Relaxed crystal structures

Cu2RuTe3 (R-3m), relaxed in r2SCAN+rVV10:
{"group": "R-3m", "cell": {"a": 4.046, "c": 25.439}, "sites": [["Cu", "6c", 0, 0, 0.1086], ["Ru", "3a", 0, 0, 0], ["Te", "3b", 0, 0, 0.5], ["Te", "6c", 0, 0, 0.2823]]}

Cu2RuTe3 (Pca21), relaxed in r2SCAN+rVV10:
{"group": "Pca2_1", "cell": {"a": 6.554, "b": 11.129, "c": 6.538}, "sites": [["Te", "4a", 0.3689, 0.0742, 0.37], ["Ru", "4a", 0.5032, 0.1368, -0.0044], ["Te", "4a", 0.6304, 0.2139, 0.6384], ["Te", "4a", 0.0896, 0.3652, 0.5963], ["Cu", "4a", 0.4615, 0.4191, 0.4855], ["Cu", "4a", 0.7559, 0.4392, 0.2464]]}

Cu2RuTe3 (Pca21), relaxed in r2SCAN+rVV10:
{"group": "Pca2_1", "cell": {"a": 6.414, "b": 35.156, "c": 6.444}, "sites": [["Te", "4a", 0.373, 0.0224, 0.3717], ["Ru", "4a", 0.5, 0.0456, -0.0009], ["Te", "4a", 0.6267, 0.0687, 0.6261], ["Te", "4a", 0.1271, 0.1136, 0.6272], ["Ru", "4a", 0.0002, 0.1369, -0.0006], ["Te", "4a", 0.627, 0.1596, 0.8723], ["Te", "4a", 0.3708, 0.2053, 0.37], ["Ru", "4a", 0.5049, 0.2272, 0.9954], ["Te", "4a", 0.6256, 0.2502, 0.6312], ["Te", "4a", 0.08, 0.2993, 0.6008], ["Cu", "4a", 0.4803, 0.3132, 0.4857], ["Cu", "4a", 0.7345, 0.3403, 0.2054], ["Cu", "4a", 0.1505, 0.3453, 0.3111], ["Cu", "4a", 0.8821, 0.3896, 0.4285], ["Te", "4a", 0.4966, 0.3905, 0.5307], ["Te", "4a", 0.0208, 0.4566, 0.5489], ["Cu", "4a", 0.4461, 0.4656, 0.5116], ["Cu", "4a", 0.7477, 0.4917, 0.2831]]}

Cu2Te (Pbcm), no spin, relaxed in r2SCAN+rVV10:
{"group": "Pbcm", "cell": {"a": 5.964, "b": 6.243, "c": 5.518}, "sites": [["Cu", "4c", 0.0402, 0.25, 0], ["Cu", "4d", 0.2524, 0.5422, 0.25], ["Te", "4d", 0.2916, 0.9814, 0.25]]}

Cu2RuTe3 (Cm), relaxed in r2SCAN+rVV10:
{"group": "Cm", "cell": {"a": 137.581, "b": 4.041, "c": 5.306, "beta": 90.37}, "sites": [["Ru", "2a", 0, 0, 0], ["Te", "2a", 0.5059, 0, 0.7138], ["Te", "2a", 0.4936, 0, 0.2722], ["Ru", "2a", 0.5231, 0, 0.4966], ["Te", "2a", 0.0293, 0, 0.7785], ["Te", "2a", 0.0169, 0, 0.2168], ["Ru", "2a", 0.0464, 0, 0.0012], ["Te", "2a", 0.5526, 0, 0.722], ["Te", "2a", 0.5402, 0, 0.2801], ["Ru", "2a", 0.5698, 0, 0.5049], ["Te", "2a", 0.0759, 0, 0.7862], ["Te", "2a", 0.0635, 0, 0.2241], ["Ru", "2a", 0.0931, 0, 0.0088], ["Te", "2a", 0.5993, 0, 0.7297], ["Te", "2a", 0.5869, 0, 0.2877], ["Ru", "2a", 0.6164, 0, 0.5127], ["Te", "2a", 0.1226, 0, 0.7938], ["Te", "2a", 0.1102, 0, 0.2318], ["Ru", "2a", 0.1397, 0, 0.0165], ["Te", "2a", 0.6459, 0, 0.7374], ["Te", "2a", 0.6335, 0, 0.2954], ["Ru", "2a", 0.663, 0, 0.5204], ["Te", "2a", 0.1692, 0, 0.8015], ["Te", "2a", 0.1568, 0, 0.2395], ["Ru", "2a", 0.1863, 0, 0.0242], ["Te", "2a", 0.6925, 0, 0.7452], ["Te", "2a", 0.6801, 0, 0.3031], ["Ru", "2a", 0.7097, 0, 0.5282], ["Te", "2a", 0.2159, 0, 0.8093], ["Te", "2a", 0.2034, 0, 0.2473], ["Ru", "2a", 0.233, 0, 0.0315], ["Te", "2a", 0.7391, 0, 0.7522], ["Te", "2a", 0.7268, 0, 0.3104], ["Ru", "2a", 0.7563, 0, 0.5389], ["Te", "2a", 0.2623, 0, 0.8173], ["Te", "2a", 0.2502, 0, 0.2535], ["Cu", "2a", 0.2799, 0, 0.0313], ["Te", "2a", 0.7868, 0, 0.747], ["Te", "2a", 0.7738, 0, 0.3373], ["Cu", "2a", 0.8051, 0, 0.5462], ["Te", "2a", 0.3114, 0, 0.8454], ["Te", "2a", 0.2987, 0, 0.247], ["Cu", "2a", 0.3301, 0, 0.0493], ["Te", "2a", 0.8363, 0, 0.7522], ["Te", "2a", 0.8237, 0, 0.3464], ["Cu", "2a", 0.855, 0, 0.5499], ["Te", "2a", 0.361, 0, 0.8496], ["Te", "2a", 0.3486, 0, 0.2561], ["Cu", "2a", 0.3788, 0, 0.0604], ["Te", "2a", 0.8866, 0, 0.7836], ["Te", "2a", 0.8737, 0, 0.3577], ["Te", "2a", 0.3987, 0, 0.275], ["Cu", "2a", 0.9042, 0, 0.5584], ["Cu", "2a", 0.9052, 0, 0.0203], ["Cu", "2a", 0.9202, 0, 0.29], ["Cu", "2a", 0.9205, 0, 0.7785], ["Cu", "2a", 0.4157, 0, 0.0263], ["Cu", "2a", 0.4154, 0, 0.5378], ["Cu", "2a", 0.4313, 0, 0.2854], ["Cu", "2a", 0.4312, 0, 0.7802], ["Cu", "2a", 0.9356, 0, 0.0351], ["Cu", "2a", 0.9359, 0, 0.5339], ["Cu", "2a", 0.4469, 0, 0.5376], ["Cu", "2a", 0.4467, 0, 0.0304], ["Cu", "2a", 0.9511, 0, 0.2818], ["Cu", "2a", 0.9512, 0, 0.79], ["Cu", "2a", 0.9663, 0, 0.5256], ["Cu", "2a", 0.9667, 0, 0.0542], ["Cu", "2a", 0.4619, 0, 0.2807], ["Cu", "2a", 0.4625, 0, 0.7867], ["Cu", "2a", 0.4775, 0, 0.5106], ["Te", "2a", 0.982, 0, 0.8022]]}

Cu2RuTe3 (C2/m), relaxed in r2SCAN+rVV10:
{"group": "C2/m", "cell": {"a": 18.708, "b": 4.045, "c": 6.937, "beta": 87.36}, "sites": [["Ru", "4i", 0.3127, 0, 0.0414], ["Te", "4i", 0.096, 0, 0.1009], ["Te", "4i", 0.7638, 0, 0.2595], ["Te", "4i", 0.423, 0, 0.3099], ["Cu", "4i", 0.0832, 0, 0.4792], ["Cu", "4i", 0.3749, 0, 0.678]]}

Cu2RuTe3 (Cmc21), relaxed in r2SCAN+rVV10:
{"group": "Cmc2_1", "cell": {"a": 4.13, "b": 18.043, "c": 6.627}, "sites": [["Ru", "4a", 0, 0.181, 0], ["Te", "4a", 0, 0.1139, 0.3581], ["Te", "4a", 0, 0.2429, 0.6376], ["Te", "4a", 0, 0.5915, 0.8611], ["Cu", "4a", 0, 0.5494, 0.4909], ["Cu", "4a", 0, 0.027, 0.0222]]}

Cu2RuTe3 (Pm), relaxed in r2SCAN+rVV10:
{"group": "Pm", "cell": {"a": 5.297, "b": 4.048, "c": 74.35, "beta": 90.48}, "sites": [["Ru", "1a", 0, 0, 0], ["Te", "1b", 0.7206, 0.5, 0.011], ["Te", "1b", 0.2718, 0.5, 0.9876], ["Ru", "1b", 0.4999, 0.5, 0.0425], ["Te", "1a", 0.7822, 0, 0.0541], ["Te", "1a", 0.2208, 0, 0.0312], ["Ru", "1a", 0.0058, 0, 0.0858], ["Te", "1b", 0.7274, 0.5, 0.0972], ["Te", "1b", 0.2844, 0.5, 0.0743], ["Ru", "1b", 0.5109, 0.5, 0.1289], ["Te", "1a", 0.7922, 0, 0.1404], ["Te", "1a", 0.2299, 0, 0.1174], ["Ru", "1a", 0.016, 0, 0.1721], ["Te", "1b", 0.7375, 0.5, 0.1835], ["Te", "1b", 0.2945, 0.5, 0.1606], ["Ru", "1b", 0.5211, 0.5, 0.2152], ["Te", "1a", 0.8024, 0, 0.2267], ["Te", "1a", 0.24, 0, 0.2037], ["Ru", "1a", 0.0263, 0, 0.2584], ["Te", "1b", 0.7478, 0.5, 0.2698], ["Te", "1b", 0.3047, 0.5, 0.2469], ["Ru", "1b", 0.5314, 0.5, 0.3015], ["Te", "1a", 0.8126, 0, 0.313], ["Te", "1a", 0.2502, 0, 0.29], ["Ru", "1a", 0.0365, 0, 0.3447], ["Te", "1b", 0.758, 0.5, 0.3561], ["Te", "1b", 0.3149, 0.5, 0.3332], ["Ru", "1b", 0.5416, 0.5, 0.3878], ["Te", "1a", 0.8228, 0, 0.3993], ["Te", "1a", 0.2605, 0, 0.3763], ["Ru", "1a", 0.0466, 0, 0.431], ["Te", "1b", 0.7681, 0.5, 0.4424], ["Te", "1b", 0.325, 0.5, 0.4195], ["Ru", "1b", 0.5523, 0.5, 0.4741], ["Te", "1a", 0.8337, 0, 0.4855], ["Te", "1a", 0.2711, 0, 0.4626], ["Ru", "1a", 0.0538, 0, 0.5173], ["Te", "1b", 0.7779, 0.5, 0.5285], ["Te", "1b", 0.3367, 0.5, 0.5059], ["Cu", "1b", 0.5693, 0.5, 0.561], ["Te", "1a", 0.855, 0, 0.5737], ["Te", "1a", 0.2612, 0, 0.5498], ["Cu", "1a", 0.0638, 0, 0.6077], ["Te", "1b", 0.7673, 0.5, 0.6194], ["Te", "1b", 0.3588, 0.5, 0.5961], ["Cu", "1b", 0.5681, 0.5, 0.6539], ["Te", "1a", 0.8668, 0, 0.6657], ["Te", "1a", 0.2698, 0, 0.6423], ["Cu", "1a", 0.0731, 0, 0.6999], ["Te", "1b", 0.7747, 0.5, 0.7117], ["Te", "1b", 0.3677, 0.5, 0.6884], ["Cu", "1b", 0.5682, 0.5, 0.7456], ["Te", "1a", 0.8697, 0, 0.7578], ["Te", "1a", 0.276, 0, 0.734], ["Cu", "1a", 0.1212, 0, 0.7884], ["Te", "1b", 0.7845, 0.5, 0.8074], ["Te", "1b", 0.3775, 0.5, 0.7792], ["Cu", "1a", 0.48, 0, 0.8193], ["Cu", "1a", 1.019, 0, 0.8213], ["Cu", "1b", 0.5093, 0.5, 0.8389], ["Cu", "1b", 1.0211, 0.5, 0.8409], ["Cu", "1a", 0.2687, 0, 0.8491], ["Cu", "1a", 0.7553, 0, 0.8488], ["Cu", "1b", 0.2695, 0.5, 0.8691], ["Cu", "1b", 0.7634, 0.5, 0.8687], ["Cu", "1a", 0.0141, 0, 0.8773], ["Cu", "1a", 0.5178, 0, 0.8776], ["Cu", "1b", 0.015, 0.5, 0.8976], ["Cu", "1b", 0.5206, 0.5, 0.8975], ["Cu", "1a", 0.2681, 0, 0.9059], ["Cu", "1a", 0.7685, 0, 0.9063], ["Cu", "1b", 0.2739, 0.5, 0.9258], ["Cu", "1b", 0.763, 0.5, 0.9263], ["Cu", "1a", 0.512, 0, 0.9352], ["Cu", "1a", 0.0283, 0, 0.9348], ["Cu", "1b", 0.4978, 0.5, 0.9559], ["Cu", "1b", 0.0306, 0.5, 0.9539], ["Te", "1a", 0.7817, 0, 0.967]]}

Cu2RuTe3 (Pm), relaxed in r2SCAN+rVV10:
{"group": "Pm", "cell": {"a": 6.472, "b": 4.029, "c": 57.587, "beta": 89.95}, "sites": [["Ru", "1a", 0, 0, 0], ["Te", "1a", 0.3666, 0, 0.0194], ["Te", "1a", 0.6437, 0, 0.978], ["Ru", "1b", 0.5024, 0.5, 0.045], ["Te", "1b", 0.135, 0.5, 0.0653], ["Te", "1b", 0.8673, 0.5, 0.025], ["Ru", "1a", 0.0019, 0, 0.0913], ["Te", "1a", 0.3681, 0, 0.1113], ["Te", "1a", 0.6362, 0, 0.071], ["Ru", "1b", 0.5016, 0.5, 0.1371], ["Te", "1b", 0.135, 0.5, 0.1573], ["Te", "1b", 0.868, 0.5, 0.117], ["Ru", "1a", 0.0011, 0, 0.1831], ["Te", "1a", 0.3674, 0, 0.2032], ["Te", "1a", 0.635, 0, 0.1629], ["Ru", "1b", 0.5008, 0.5, 0.229], ["Te", "1b", 0.1342, 0.5, 0.2492], ["Te", "1b", 0.8673, 0.5, 0.2089], ["Ru", "1a", 0.0004, 0, 0.275], ["Te", "1a", 0.3667, 0, 0.2951], ["Te", "1a", 0.6342, 0, 0.2548], ["Ru", "1b", 0.5001, 0.5, 0.321], ["Te", "1b", 0.1335, 0.5, 0.3411], ["Te", "1b", 0.8665, 0.5, 0.3008], ["Ru", "1a", -0.0002, 0, 0.3669], ["Te", "1a", 0.3659, 0, 0.387], ["Te", "1a", 0.6335, 0, 0.3467], ["Ru", "1b", 0.4993, 0.5, 0.4128], ["Te", "1b", 0.1333, 0.5, 0.433], ["Te", "1b", 0.8657, 0.5, 0.3927], ["Ru", "1a", -0.0011, 0, 0.459], ["Te", "1a", 0.3631, 0, 0.4793], ["Te", "1a", 0.6316, 0, 0.4387], ["Ru", "1b", 0.4976, 0.5, 0.5043], ["Te", "1b", 0.1398, 0.5, 0.5267], ["Te", "1b", 0.8625, 0.5, 0.4843], ["Te", "1a", 0.646, 0, 0.5308], ["Te", "1b", 0.1423, 0.5, 0.9729], ["Cu", "1a", 0.0143, 0, 0.55], ["Cu", "1b", 0.4649, 0.5, 0.5536], ["Cu", "1b", 0.8206, 0.5, 0.5708], ["Cu", "1a", 0.9502, 0, 0.5911], ["Cu", "1b", 0.181, 0.5, 0.582], ["Cu", "1a", 0.5723, 0, 0.5749], ["Cu", "1a", 0.6591, 0, 0.6176], ["Cu", "1b", 0.9102, 0.5, 0.6137], ["Cu", "1a", 0.2944, 0, 0.6061], ["Cu", "1b", 0.5269, 0.5, 0.5988], ["Cu", "1b", 0.6326, 0.5, 0.6411], ["Cu", "1a", 0.0062, 0, 0.6373], ["Cu", "1b", 0.2571, 0.5, 0.6309], ["Cu", "1a", 0.3962, 0, 0.6508], ["Te", "1b", 0.9685, 0.5, 0.6658], ["Te", "1b", 0.4467, 0.5, 0.6788], ["Te", "1a", 0.1873, 0, 0.7276], ["Te", "1a", 0.6935, 0, 0.7274], ["Cu", "1b", 0.1912, 0.5, 0.756], ["Cu", "1b", 0.6891, 0.5, 0.7559], ["Cu", "1a", 0.9402, 0, 0.765], ["Cu", "1a", 0.4411, 0, 0.7646], ["Te", "1b", 0.9395, 0.5, 0.7932], ["Te", "1b", 0.4394, 0.5, 0.7931], ["Te", "1a", 0.1939, 0, 0.8491], ["Te", "1a", 0.682, 0, 0.8484], ["Cu", "1b", 0.1568, 0.5, 0.8768], ["Cu", "1b", 0.7054, 0.5, 0.8768], ["Cu", "1a", 0.9314, 0, 0.8847], ["Cu", "1a", 0.4451, 0, 0.8858], ["Te", "1b", 0.9353, 0.5, 0.9161], ["Te", "1b", 0.4364, 0.5, 0.9137], ["Cu", "1b", 0.5077, 0.5, 0.9576], ["Cu", "1a", 0.974, 0, 0.9501]]}

Cu2RuTe3 (Pmn21), no spin, relaxed in r2SCAN+rVV10:
{"group": "Pmn2_1", "cell": {"a": 4.063, "b": 68.39, "c": 5.304}, "sites": [["Cu", "2a", 0, 0.0235, -0.0039], ["Cu", "2a", 0, 0.0365, 0.4353], ["Cu", "2a", 0, 0.0971, 0.6471], ["Cu", "2a", 0, 0.11, 0.215], ["Cu", "2a", 0, 0.1704, 0.6411], ["Cu", "2a", 0, 0.1818, 0.1974], ["Cu", "2a", 0, 0.8038, 1], ["Cu", "2a", 0, 0.8169, 0.4348], ["Cu", "2a", 0, 0.8778, 0.009], ["Cu", "2a", 0, 0.8893, 0.4509], ["Cu", "2a", 0, 0.9502, 0.6364], ["Cu", "2a", 0, 0.963, 0.1973], ["Ru", "2a", 0, 0.2428, 0.0202], ["Ru", "2a", 0, 0.336, 0.0126], ["Ru", "2a", 0, 0.4297, 0.0124], ["Ru", "2a", 0, 0.5234, 0.0124], ["Ru", "2a", 0, 0.6172, 0.0124], ["Ru", "2a", 0, 0.7109, 0.0114], ["Te", "2a", 0, 0.0599, 0.8231], ["Te", "2a", 0, 0.1331, 0.8256], ["Te", "2a", 0, 0.2062, 0.8229], ["Te", "2a", 0, 0.2768, 0.2336], ["Te", "2a", 0, 0.3016, 0.7915], ["Te", "2a", 0, 0.3704, 0.2331], ["Te", "2a", 0, 0.3953, 0.7918], ["Te", "2a", 0, 0.4641, 0.233], ["Te", "2a", 0, 0.489, 0.7918], ["Te", "2a", 0, 0.5578, 0.2331], ["Te", "2a", 0, 0.5828, 0.7918], ["Te", "2a", 0, 0.6516, 0.2332], ["Te", "2a", 0, 0.6765, 0.7919], ["Te", "2a", 0, 0.7454, 0.2358], ["Te", "2a", 0, 0.77, 0.7953], ["Te", "2a", 0, 0.8401, 0.8275], ["Te", "2a", 0, 0.9134, 0.8262], ["Te", "2a", 0, 0.9864, 0.811]]}

Cu2RuTe3 (Pmn21), relaxed in r2SCAN+rVV10:
{"group": "Pmn2_1", "cell": {"a": 3.999, "b": 39.162, "c": 6.4}, "sites": [["Cu", "2a", 0, 0.0177, 0], ["Cu", "2a", 0, 0.0257, 0.4745], ["Cu", "2a", 0, 0.0732, 0.2088], ["Cu", "2a", 0, 0.1991, 0.4276], ["Cu", "2a", 0, 0.8397, 0.0203], ["Cu", "2a", 0, 0.9318, 0.9893], ["Cu", "2a", 0, 0.9747, 0.2673], ["Cu", "2a", 0, 0.9751, 0.7143], ["Ru", "2a", 0, 0.33, 0.421], ["Ru", "2a", 0, 0.466, 0.4206], ["Ru", "2a", 0, 0.6021, 0.42], ["Ru", "2a", 0, 0.7388, 0.4186], ["Te", "2a", 0, 0.0726, 0.7713], ["Te", "2a", 0, 0.1595, 0.7636], ["Te", "2a", 0, 0.2197, 0.0406], ["Te", "2a", 0, 0.2997, 0.7887], ["Te", "2a", 0, 0.3595, 0.0532], ["Te", "2a", 0, 0.4362, 0.7875], ["Te", "2a", 0, 0.4958, 0.0535], ["Te", "2a", 0, 0.5723, 0.7875], ["Te", "2a", 0, 0.632, 0.0539], ["Te", "2a", 0, 0.7083, 0.7842], ["Te", "2a", 0, 0.7661, 0.0509], ["Te", "2a", 0, 0.8833, 0.7269]]}
